Relaxed structures: Pnnm CuSe2(010) on F-43m InP(110)

4 cells of CuSe2(010) on 3 of InP(110), with [001] along [1-1-2]; the film is strained by +1.8% and −3.5% in the plane and +1.6% along its normal. The learned potential PET-MAD placed the film on the substrate, for up to three pairs of terminations. DFT then relaxed up to 6 Å on each side of the interface, with the rest of the substrate held and the rest of the film rigid, and the same atoms of each slab alone.

The strained slab of Pnnm CuSe2(010) alone (16 Cu and 32 Se atoms), relaxed in r2SCAN+rVV10:
48
Lattice="4.162 5.886 0 -8.3241 5.886 0 0 0 24" pbc="T T F"
Se -0.472 4.423 6.494
Se -4.633 7.366 6.493
Se 1.611 7.365 6.494
Se -2.552 10.308 6.493
Cu -2.671 3.77 7.42
Cu -6.832 6.713 7.42
Cu -0.59 6.714 7.42
Cu -4.751 9.656 7.419
Se 1.167 3.264 7.754
Se -2.996 6.207 7.755
Se 3.249 6.207 7.755
Se -0.914 9.151 7.755
Se -1.915 3.236 9.737
Se -6.077 6.18 9.737
Se 0.166 6.18 9.737
Se -3.996 9.123 9.737
Cu 0.433 3.784 10.406
Cu -3.73 6.728 10.408
Cu 2.513 6.728 10.409
Cu -1.649 9.671 10.409
Se 0.684 1.4 11.089
Se -3.478 4.343 11.089
Se 2.765 4.342 11.089
Se -1.397 7.285 11.09
Se -0.353 4.34 12.864
Se -4.516 7.284 12.864
Se 1.728 7.284 12.864
Se -2.434 10.226 12.864
Cu -2.695 3.792 13.597
Cu -6.857 6.735 13.597
Cu -0.614 6.735 13.597
Cu -4.776 9.678 13.597
Se 1.188 3.25 14.245
Se -2.974 6.193 14.245
Se 3.27 6.193 14.245
Se -0.893 9.136 14.245
Se -1.983 3.29 16.168
Se -6.145 6.233 16.168
Se 0.097 6.233 16.168
Se -4.064 9.176 16.168
Cu 0.456 3.77 16.541
Cu -3.706 6.713 16.541
Cu 2.537 6.713 16.541
Cu -1.625 9.656 16.541
Se 0.577 1.476 17.481
Se -3.585 4.419 17.481
Se 2.658 4.419 17.481
Se -1.504 7.362 17.481
